Relaxed surfaces of ZrPtIr2 (P4/mmm)

Miller indices refer to the conventional cell with roughly a = 4.0 Å, c = 3.9 Å. A slab's termination, or an adsorbate's site, needn't be the most stable one. Unless it was free, the lattice is the bulk crystal's, which may come from another functional.

A (111) slab (8 Ir, 4 Pt and 4 Zr atoms), relaxed in RPBE:
16
Lattice="5.6591 0 0 2.7759 4.9315 0 0 0 21.9517" pbc="T T F"
Pt 1.486 0.869 7.546
Zr 5.68 3.321 7.516
Ir 4.293 0.909 7.58
Ir 2.898 3.295 7.58
Zr 2.872 1.679 9.78
Ir 5.705 1.708 9.818
Ir 4.287 4.133 9.818
Pt 7.103 4.153 9.838
Ir 2.945 0.04 12.134
Ir 1.48 2.547 12.134
Pt 4.323 2.527 12.114
Zr 0.118 0.069 12.171
Ir 4.357 0.839 14.372
Pt 1.504 0.88 14.406
Ir 2.869 3.385 14.372
Zr 5.745 3.359 14.436

A (111) slab with CO added as an adsorbate (1 C, 8 Ir, 1 O, 4 Pt and 4 Zr atoms), relaxed in RPBE with the first 8 atoms held:
18
Lattice="5.6591 0 0 2.7759 4.9315 0 0 0 21.9517" pbc="T T F"
Pt 1.486 0.869 6.296
Ir 4.293 0.909 6.33
Ir 2.898 3.295 6.33
Zr 5.68 3.321 6.266
Zr 2.872 1.679 8.53
Ir 5.705 1.708 8.568
Ir 4.287 4.133 8.568
Pt 7.103 4.153 8.588
Zr 0.135 0.044 10.922
Ir 2.959 0.033 10.903
Ir 1.496 2.532 10.886
Pt 4.345 2.494 10.884
Ir 2.889 3.382 13.106
Pt 1.499 0.887 13.151
Zr 5.757 3.384 13.163
Ir 4.293 0.942 13.325
C 4.471 0.873 15.173
O 4.57 0.816 16.335

A (111) slab with CO added as an adsorbate (1 C, 8 Ir, 1 O, 4 Pt and 4 Zr atoms), relaxed in RPBE with the first 8 atoms held:
18
Lattice="5.6591 0 0 2.7759 4.9315 0 0 0 21.9517" pbc="T T F"
Pt 1.486 0.869 6.296
Ir 4.293 0.909 6.33
Ir 2.898 3.295 6.33
Zr 5.68 3.321 6.266
Zr 2.872 1.679 8.53
Ir 5.705 1.708 8.568
Ir 4.287 4.133 8.568
Pt 7.103 4.153 8.588
Pt 4.315 2.523 10.843
Ir 2.935 0.036 10.893
Ir 1.471 2.54 10.893
Zr 0.104 0.061 10.959
Pt 1.514 0.885 13.165
Ir 4.315 0.88 13.211
Ir 2.883 3.329 13.211
Zr 5.713 3.34 13.159
C 7.77 4.542 14.659
O 7.756 4.534 15.856
